Relaxed structures from a DFT study of an adlayer of Cp on Al-terminated Al3Ti(110)

They can include metastable forms and reference structures, such as a clean host or a free molecule. Learned potentials proposed many of the starting structures, and made any amorphous part.

A slab (Al66C40H40Ti18), relaxed in rev-vdW-DF2 with the first 48 atoms held:
164
Lattice="10.842 0 0 -2.7105 12.9145 0 0 0 27.5" pbc="T T F"
Al 1.355 2.152 6
Al 4.066 2.152 6
Al 6.776 2.152 6
Al 9.487 2.152 6
Al -1.355 6.457 6
Al 1.355 6.457 6
Al 4.066 6.457 6
Al 6.776 6.457 6
Al -1.355 10.762 6
Al 1.355 10.762 6
Al 4.066 10.762 6
Al 6.776 10.762 6
Al 0 0 7.355
Ti 2.711 0 7.355
Al 5.421 0 7.355
Ti 8.132 0 7.355
Ti 0 4.305 7.355
Al 2.71 4.305 7.355
Ti 5.421 4.305 7.355
Al 8.132 4.305 7.355
Al 0 8.61 7.355
Ti 2.711 8.61 7.355
Al 5.421 8.61 7.355
Ti 8.131 8.61 7.355
Al 1.355 2.152 8.71
Al 4.066 2.152 8.71
Al 6.776 2.152 8.71
Al 9.487 2.152 8.71
Al -1.355 6.457 8.71
Al 1.355 6.457 8.71
Al 4.066 6.457 8.71
Al 6.776 6.457 8.71
Al -1.355 10.762 8.71
Al 1.355 10.762 8.71
Al 4.066 10.762 8.71
Al 6.776 10.762 8.71
Ti 0 0 10.066
Al 2.711 0 10.066
Ti 5.421 0 10.066
Al 8.132 0 10.066
Al 0 4.305 10.066
Ti 2.71 4.305 10.066
Al 5.421 4.305 10.066
Ti 8.132 4.305 10.066
Ti 0 8.61 10.066
Al 2.711 8.61 10.066
Ti 5.421 8.61 10.066
Al 8.131 8.61 10.066
Al 4.04 2.157 11.303
Al 9.46 2.17 11.325
Al -1.352 10.767 11.331
Al 6.729 2.115 11.438
Al 4.069 6.447 11.406
Al -1.339 6.455 11.4
Al 4.063 10.775 11.427
Al 1.315 2.13 11.453
Al 1.363 6.44 11.52
Al 1.363 10.761 11.452
Al 6.79 10.798 11.458
Al 6.775 6.447 11.57
Ti 8.142 0.011 12.714
Ti 8.098 8.652 12.75
Ti 0.004 12.884 12.715
Al 2.664 4.206 12.845
Ti -0.069 4.278 12.787
Ti 5.352 4.27 12.786
Ti 2.723 8.6 12.816
Al 8.092 4.15 12.853
Al -0.006 8.507 12.897
Al 2.744 12.837 12.897
Al -2.679 12.874 12.872
Al 5.419 8.691 12.963
Al 4.074 2.07 13.868
Al 9.541 2.09 13.914
Al -1.346 10.673 13.937
Al 9.003 6.45 13.959
Al 4.102 6.523 14.016
H 0.876 5.743 14.165
Al 4.058 10.737 14.247
Al 1.358 2.099 14.298
Al 6.778 2.124 14.269
Al 1.342 10.727 14.27
Al 6.814 10.939 14.357
H 5.457 4.06 14.684
C 5.289 5.17 15.074
Al 6.859 7.712 15.139
C 0.532 5.835 15.226
Al 1.801 7.611 15.214
H 7.484 5.186 15.494
H 1.488 12.775 15.549
H -0.764 7.675 15.606
H 7.554 12.852 15.569
C -0.691 6.58 15.683
C 6.521 5.616 15.797
H 3.994 12.335 15.803
H 1.849 0.493 15.94
H 7.74 0.922 16.007
H 3.256 4.756 15.962
H 1.466 4.006 16.113
C 4.274 5.1 16.124
C 1.845 11.927 16.142
C 0.726 4.801 16.177
H -1.191 11.293 16.237
C 3.289 11.615 16.232
C 7.463 11.941 16.187
C 1.752 1.535 16.292
C 7.264 1.875 16.3
H 3.97 2.13 16.339
H 9.167 3.149 16.311
H 6.687 9.771 16.494
C 2.989 2.131 16.821
C 8.26 2.828 16.825
C -2.131 11.439 16.777
C 6.622 8.745 16.895
H 2.437 9.164 16.887
C -1.015 6.025 16.956
C 1.744 8.333 17.116
H -0.212 9.498 17.067
C -0.177 4.957 17.236
C 6.208 5.616 17.183
H 4.385 8.638 17.207
C 6.567 12.09 17.344
H 5.582 12.54 17.321
H 5.44 1.046 17.387
H -0.248 1.336 17.363
C 0.774 1.706 17.374
C 6.278 1.736 17.384
C 4.852 5.356 17.366
C 1.298 11.681 17.43
H 9.081 6.447 17.625
C 5.375 8.505 17.631
C 0.44 8.82 17.614
C 3.507 11.152 17.563
H 8.739 8.584 17.676
H 0.271 11.89 17.724
C 7.682 8.455 17.872
H 6.918 5.822 17.977
H 4.459 10.819 17.966
C 2.745 2.64 18.071
C 7.865 3.237 18.07
H -0.203 4.337 18.126
C -2.304 11.24 18.121
H 3.206 6.989 18.217
C 2.241 7.481 18.219
H 4.338 5.325 18.323
C 2.303 11.191 18.273
C 1.375 2.359 18.417
C 6.633 2.565 18.412
C 7.203 11.649 18.473
H 3.473 3.146 18.704
H 8.389 3.946 18.71
H -1.563 10.849 18.818
C 5.673 8.111 18.91
C 0.2 8.288 18.851
C 7.107 8.07 19.057
C 1.317 7.455 19.225
H 2.165 10.863 19.302
H 0.902 2.619 19.365
H 6.091 2.685 19.351
H -0.689 8.453 19.461
H 6.781 11.623 19.478
H 4.951 7.857 19.687
H 7.638 7.796 19.97
H 1.402 6.898 20.158

A slab (Al66C45H45Ti18), relaxed in rev-vdW-DF2 with the first 48 atoms held:
174
Lattice="10.842 0 0 -2.7105 12.9145 0 0 0 27.5" pbc="T T F"
Al 1.355 2.152 6
Al 4.066 2.152 6
Al 6.776 2.152 6
Al 9.487 2.152 6
Al -1.355 6.457 6
Al 1.355 6.457 6
Al 4.066 6.457 6
Al 6.776 6.457 6
Al -1.355 10.762 6
Al 1.355 10.762 6
Al 4.066 10.762 6
Al 6.776 10.762 6
Al 0 0 7.355
Ti 2.711 0 7.355
Al 5.421 0 7.355
Ti 8.132 0 7.355
Ti 0 4.305 7.355
Al 2.71 4.305 7.355
Ti 5.421 4.305 7.355
Al 8.132 4.305 7.355
Al 0 8.61 7.355
Ti 2.711 8.61 7.355
Al 5.421 8.61 7.355
Ti 8.131 8.61 7.355
Al 1.355 2.152 8.71
Al 4.066 2.152 8.71
Al 6.776 2.152 8.71
Al 9.487 2.152 8.71
Al -1.355 6.457 8.71
Al 1.355 6.457 8.71
Al 4.066 6.457 8.71
Al 6.776 6.457 8.71
Al -1.355 10.762 8.71
Al 1.355 10.762 8.71
Al 4.066 10.762 8.71
Al 6.776 10.762 8.71
Ti 0 0 10.066
Al 2.711 0 10.066
Ti 5.421 0 10.066
Al 8.132 0 10.066
Al 0 4.305 10.066
Ti 2.71 4.305 10.066
Al 5.421 4.305 10.066
Ti 8.132 4.305 10.066
Ti 0 8.61 10.066
Al 2.711 8.61 10.066
Ti 5.421 8.61 10.066
Al 8.131 8.61 10.066
Al 6.801 6.47 11.327
Al 1.365 2.146 11.357
Al 9.511 2.114 11.403
Al 4.064 2.191 11.376
Al 1.343 6.437 11.38
Al 4.075 6.476 11.43
Al 4.056 10.737 11.438
Al -1.384 10.785 11.38
Al 6.766 10.762 11.371
Al 6.772 2.15 11.455
Al 1.333 10.775 11.462
Al -1.342 6.453 11.56
Ti 2.709 0.045 12.702
Ti 5.467 4.375 12.702
Ti 8.105 8.594 12.747
Al 10.829 0.022 12.829
Ti 0.084 4.243 12.755
Al 8.156 4.241 12.823
Al 2.795 4.344 12.848
Ti 2.652 8.565 12.771
Ti 5.397 12.903 12.754
Al 5.355 8.623 12.906
Al -0.035 8.604 13.044
Al 2.703 12.833 13.04
Al 6.817 6.489 13.914
Al 1.278 6.488 14.035
Al 1.413 2.125 14.081
Al 4.217 2.104 14.068
Al -1.335 10.728 14.052
Al 6.639 10.819 14.058
Al 9.457 2.095 14.155
Al 3.983 10.752 14.266
Al 6.851 2.436 14.394
Al 4.045 6.543 14.363
Al 1.323 10.752 14.374
H 0.146 3.793 14.553
C 0.089 5.003 14.923
Al 9.265 7.275 15.079
H -2.498 12.141 15.227
H 3.41 3.619 15.313
H 8.745 4.741 15.277
H 7.432 9.276 15.502
C 9.65 5.234 15.634
H 0.166 12.156 15.72
H 2.221 0.875 15.753
H -0.104 1.028 15.834
H 2.14 4.943 15.822
C -2.311 11.228 15.847
H 5.627 3.371 15.883
H 4.963 9.355 15.88
C 3.426 2.719 15.975
C 1.087 5.159 15.972
C 7.366 10.279 15.974
H 5.707 12.647 15.973
H 5.205 0.408 16.134
C 9.788 1.523 16.109
C 2.16 1.924 16.108
H 2.571 8.369 16.085
H 4.942 5.38 16.169
C 4.124 10.006 16.195
C 0.988 11.641 16.265
C 6.619 3.198 16.352
H 7.137 5.422 16.376
C 4.434 6.332 16.427
H 6.285 7.642 16.397
H -1.481 9.172 16.515
C 8.835 0.513 16.606
C 3.022 9.161 16.68
C 1.902 12.68 16.782
C 6.975 4.507 16.941
C -1.317 8.164 16.93
C -0.911 5.308 17.024
C 5.449 7.255 16.98
H 0.928 8.264 17.032
C 0.463 5.349 17.213
C -2.099 11.722 17.181
C 10.023 2.388 17.272
C 3.768 3.149 17.294
H -0.113 3.202 17.285
C 7.094 10.199 17.37
C 4.483 10.812 17.368
H 5.252 11.56 17.385
H -1.473 12.57 17.408
H 6.147 1.312 17.485
C 1.904 1.897 17.53
C 6.395 2.355 17.535
H 4.508 3.901 17.539
H -0.257 10.215 17.532
C 0.421 11.048 17.492
H 2.751 5.369 17.616
C 3.559 6.077 17.591
C 0.008 8.053 17.557
H 9.186 5.343 17.807
H 6.415 9.486 17.812
C 8.586 0.75 17.927
H 7.53 7.715 17.938
H 1.146 1.296 18.018
C 8.6 7.814 18.026
C 2.803 9.424 18.008
C 7.904 11.084 18.083
C 1.819 12.721 18.149
C 2.847 2.643 18.216
H 0.952 5.436 18.177
C 9.328 1.915 18.343
C 6.935 4.43 18.306
C 5.204 7.476 18.307
C 3.719 10.437 18.436
H 7.921 0.187 18.58
C 0.907 11.705 18.589
C 6.593 3.083 18.677
C 4.033 6.732 18.686
H 2.086 8.936 18.656
H 5.058 0.483 18.817
C -0.13 7.731 18.884
H 7.107 5.259 18.993
H 5.775 8.096 18.997
C -1.528 7.564 19.168
H 7.88 11.248 19.16
H 9.321 2.342 19.345
H 2.886 2.791 19.296
H 3.764 10.863 19.439
H 0.68 7.578 19.598
H 0.668 11.47 19.627
H 6.516 2.708 19.698
H 3.605 6.7 19.689
H 8.893 7.267 20.13

A slab (Al66C45H45Ti18), relaxed in rev-vdW-DF2 with the first 48 atoms held:
174
Lattice="10.842 0 0 -2.7105 12.9145 0 0 0 27.5" pbc="T T F"
Al 1.355 2.152 6
Al 4.066 2.152 6
Al 6.776 2.152 6
Al 9.487 2.152 6
Al -1.355 6.457 6
Al 1.355 6.457 6
Al 4.066 6.457 6
Al 6.776 6.457 6
Al -1.355 10.762 6
Al 1.355 10.762 6
Al 4.066 10.762 6
Al 6.776 10.762 6
Al 0 0 7.355
Ti 2.711 0 7.355
Al 5.421 0 7.355
Ti 8.132 0 7.355
Ti 0 4.305 7.355
Al 2.71 4.305 7.355
Ti 5.421 4.305 7.355
Al 8.132 4.305 7.355
Al 0 8.61 7.355
Ti 2.711 8.61 7.355
Al 5.421 8.61 7.355
Ti 8.131 8.61 7.355
Al 1.355 2.152 8.71
Al 4.066 2.152 8.71
Al 6.776 2.152 8.71
Al 9.487 2.152 8.71
Al -1.355 6.457 8.71
Al 1.355 6.457 8.71
Al 4.066 6.457 8.71
Al 6.776 6.457 8.71
Al -1.355 10.762 8.71
Al 1.355 10.762 8.71
Al 4.066 10.762 8.71
Al 6.776 10.762 8.71
Ti 0 0 10.066
Al 2.711 0 10.066
Ti 5.421 0 10.066
Al 8.132 0 10.066
Al 0 4.305 10.066
Ti 2.71 4.305 10.066
Al 5.421 4.305 10.066
Ti 8.132 4.305 10.066
Ti 0 8.61 10.066
Al 2.711 8.61 10.066
Ti 5.421 8.61 10.066
Al 8.131 8.61 10.066
Al 6.783 6.471 11.344
Al 6.769 10.771 11.287
Al 9.512 2.098 11.428
Al 1.38 2.154 11.396
Al 4.08 2.191 11.388
Al 1.335 6.442 11.357
Al 4.06 6.47 11.425
Al 4.072 10.717 11.439
Al 1.327 10.793 11.434
Al 6.791 2.122 11.516
Al -1.39 10.786 11.458
Al 9.483 6.452 11.579
Ti 2.716 0.036 12.747
Ti 5.471 4.35 12.697
Ti 5.427 12.829 12.718
Al 8.192 4.176 12.809
Ti 0.084 4.266 12.779
Al 2.776 4.366 12.814
Ti 2.639 8.592 12.768
Ti 8.07 8.591 12.778
Al 10.827 0.016 12.873
Al 5.325 8.526 12.928
Al 2.712 12.82 12.898
Al -0.08 8.656 13.031
Al 6.664 10.702 13.837
Al 6.831 6.444 13.938
Al 1.277 6.56 13.972
Al 4.24 2.168 14.054
Al 1.457 2.069 14.158
Al 9.398 2.165 14.179
Al 1.296 10.735 14.185
Al 4.052 6.448 14.337
Al -1.507 10.7 14.254
Al 4.008 10.736 14.331
H 0.084 3.979 14.615
Al 6.558 3.52 14.948
C 0.071 5.165 14.945
Al 9.169 7.442 15.151
H 3.457 3.927 15.363
H 8.773 4.884 15.447
H 7.739 12.073 15.368
H 0.562 12.709 15.371
H 2.186 5.322 15.74
C 9.683 5.41 15.735
H 5.869 0.331 15.833
C 3.198 2.98 15.842
H 4.914 9.191 15.782
H 10.577 1.153 15.911
C 1.127 5.49 15.91
C 1.249 11.983 15.865
C 8.386 11.437 16.014
H 5.604 12.656 16.038
H 1.032 3.416 16.12
H 5.113 5.187 16.074
H 2.44 8.359 16.052
C 9.597 1.62 16.171
C 4.138 9.861 16.213
C 1.821 2.685 16.253
H 6.133 7.64 16.343
C 4.499 6.054 16.388
C 2.454 12.642 16.407
H 6.931 9.769 16.535
H 1.597 0.201 16.633
H -1.7 9.334 16.569
C 8.726 0.526 16.673
H 8.179 3.249 16.721
C 3.012 9.034 16.69
C 4.035 2.436 16.84
H 5.108 2.5 16.837
C 7.128 3.555 16.912
C 5.368 7.126 16.927
C 7.57 10.577 16.886
C -1.455 8.346 16.989
H -0.192 10.658 17.008
C 0.648 11.331 17.033
C -1.771 12.326 16.955
C -0.783 5.581 17.103
H 7.468 5.808 17.072
C 0.59 5.724 17.186
H 0.763 8.675 17.18
C 9.866 2.423 17.392
H -0.39 3.333 17.434
C 4.647 10.492 17.439
C 1.929 2.062 17.53
H 5.47 11.185 17.471
H 3.047 4.776 17.601
C 7.161 4.892 17.562
C 3.709 5.635 17.567
C -0.159 8.401 17.673
C 2.509 12.405 17.762
H 6.484 1.62 17.904
C 3.265 1.889 17.867
H 9.371 5.659 17.936
H 7.372 7.891 17.948
C 8.624 0.623 18.029
C 6.628 2.683 18.005
H 1.084 1.78 18.148
H 1.165 5.938 18.08
C 8.442 7.979 18.062
C 2.918 9.147 18.05
C 1.4 11.6 18.149
C 5.092 7.318 18.248
C 7.787 10.921 18.197
C -2.13 12.011 18.242
H 3.27 12.77 18.446
C 9.328 1.798 18.476
C 3.937 10.045 18.514
C 4.067 6.386 18.645
H 2.216 8.624 18.692
H 5.384 12.854 18.69
H 3.646 1.42 18.77
C 6.776 4.79 18.861
H 5.567 8.038 18.911
C -0.327 8.112 19.005
C 6.44 3.412 19.137
H 7.333 10.44 19.063
H 1.209 11.208 19.148
H -1.752 12.483 19.148
C 9.124 7.832 19.24
H 9.389 2.142 19.508
H 6.72 5.611 19.574
H 4.086 10.345 19.554
H 3.678 6.274 19.659
H 0.455 8.071 19.764
H 6.1 3.024 20.098
H 8.686 7.564 20.202

A slab (Al66C45H45Ti18), relaxed in rev-vdW-DF2 with the first 48 atoms held:
174
Lattice="10.842 0 0 -2.7105 12.9145 0 0 0 27.5" pbc="T T F"
Al 1.355 2.152 6
Al 4.066 2.152 6
Al 6.776 2.152 6
Al 9.487 2.152 6
Al -1.355 6.457 6
Al 1.355 6.457 6
Al 4.066 6.457 6
Al 6.776 6.457 6
Al -1.355 10.762 6
Al 1.355 10.762 6
Al 4.066 10.762 6
Al 6.776 10.762 6
Al 0 0 7.355
Ti 2.711 0 7.355
Al 5.421 0 7.355
Ti 8.132 0 7.355
Ti 0 4.305 7.355
Al 2.71 4.305 7.355
Ti 5.421 4.305 7.355
Al 8.132 4.305 7.355
Al 0 8.61 7.355
Ti 2.711 8.61 7.355
Al 5.421 8.61 7.355
Ti 8.131 8.61 7.355
Al 1.355 2.152 8.71
Al 4.066 2.152 8.71
Al 6.776 2.152 8.71
Al 9.487 2.152 8.71
Al -1.355 6.457 8.71
Al 1.355 6.457 8.71
Al 4.066 6.457 8.71
Al 6.776 6.457 8.71
Al -1.355 10.762 8.71
Al 1.355 10.762 8.71
Al 4.066 10.762 8.71
Al 6.776 10.762 8.71
Ti 0 0 10.066
Al 2.711 0 10.066
Ti 5.421 0 10.066
Al 8.132 0 10.066
Al 0 4.305 10.066
Ti 2.71 4.305 10.066
Al 5.421 4.305 10.066
Ti 8.132 4.305 10.066
Ti 0 8.61 10.066
Al 2.711 8.61 10.066
Ti 5.421 8.61 10.066
Al 8.131 8.61 10.066
Al 6.784 6.474 11.343
Al 6.772 10.768 11.278
Al 9.518 2.095 11.418
Al 1.383 2.151 11.395
Al 4.083 2.196 11.396
Al 1.334 6.444 11.367
Al 4.057 6.475 11.43
Al 4.071 10.722 11.433
Al 1.33 10.798 11.443
Al 6.792 2.125 11.519
Al -1.386 10.783 11.46
Al -1.352 6.455 11.575
Ti 2.725 0.044 12.745
Ti 5.47 4.37 12.686
Ti 5.438 12.831 12.711
Al 8.192 4.192 12.79
Ti 0.087 4.258 12.775
Al 2.779 4.361 12.826
Ti 2.639 8.596 12.769
Ti 8.076 8.587 12.781
Al -0.001 0.012 12.874
Al 5.332 8.549 12.911
Al 2.717 12.841 12.929
Al -0.073 8.658 13.045
Al 6.686 10.71 13.821
Al 6.817 6.44 13.94
Al 1.253 6.539 13.995
Al 4.258 2.225 14.102
Al 9.393 2.169 14.147
Al 1.466 2.04 14.15
Al 1.31 10.745 14.212
Al 4.03 6.561 14.346
Al -1.506 10.679 14.268
Al 4.027 10.784 14.286
H 0.085 3.895 14.591
Al 6.587 3.426 14.873
C 0.048 5.11 14.946
Al 9.21 7.365 15.124
H 3.486 4.064 15.321
H 8.726 4.809 15.353
H 0.427 12.609 15.389
H 7.722 11.968 15.46
C 9.626 5.316 15.7
H -0.168 1.143 15.794
H 2.131 5.288 15.804
H 4.977 9.286 15.763
C 3.37 3.174 15.943
C 1.133 11.94 15.934
H 5.607 0.46 15.972
C 1.062 5.382 15.966
H 5.666 12.685 15.981
C 9.709 1.603 16.117
C 2.034 2.558 16.135
H 1.246 3.327 16.059
H 5.038 5.351 16.116
H 2.503 8.498 16.078
C 8.418 11.352 16.074
C 4.212 9.975 16.182
H 6.287 7.683 16.316
C 4.499 6.276 16.401
C 2.224 12.724 16.532
C 8.842 0.516 16.624
H -1.607 9.209 16.588
H 7.035 9.632 16.618
H 1.534 0.193 16.669
H 8.196 3.192 16.666
C 3.066 9.205 16.687
C 7.116 3.404 16.836
C 5.476 7.263 16.916
C -1.336 8.217 16.983
H -0.225 10.482 17.023
C 7.662 10.451 16.961
C -1.763 12.269 17.007
C -0.897 5.411 17.086
H 0.891 8.531 17.099
C 0.514 11.263 17.081
C 4.053 3.114 17.165
C 0.473 5.551 17.231
H 7.281 5.654 17.2
C 10.011 2.393 17.334
H -0.201 3.269 17.372
H 4.936 3.687 17.392
C 4.725 10.663 17.37
H 5.595 11.295 17.377
C 2.083 2.064 17.5
H 6.546 1.358 17.59
C 7.033 4.676 17.596
H 2.901 5.229 17.646
C 3.661 5.995 17.587
C -0.015 8.262 17.622
C 6.646 2.401 17.82
H 9.23 5.407 17.899
C 2.208 12.538 17.899
C 8.74 0.62 17.981
H 1.257 1.591 18.016
H 7.532 7.718 18.003
C 2.943 9.42 18.035
C 3.288 2.385 18.092
C 8.603 7.829 18.084
H 1.001 5.707 18.164
C 5.23 7.519 18.235
C 1.175 11.625 18.235
C 7.876 10.811 18.271
C -2.107 11.948 18.302
C 9.464 1.782 18.423
C 3.982 10.312 18.459
H 5.591 0.076 18.623
H 5.459 12.881 18.64
C 4.106 6.721 18.651
H 2.208 8.971 18.695
C 6.66 4.419 18.886
H 5.77 8.213 18.876
C 6.447 2.999 19.032
C -0.137 7.967 18.957
H 3.58 2.158 19.116
H 7.454 10.312 19.142
C -1.518 7.68 19.238
H 0.96 11.238 19.231
H -1.747 12.447 19.202
H 9.54 2.124 19.455
H 4.132 10.664 19.482
H 6.54 5.166 19.67
H 3.693 6.693 19.661
H 0.674 7.908 19.684
H 6.128 2.5 19.948
H 8.92 7.394 20.21
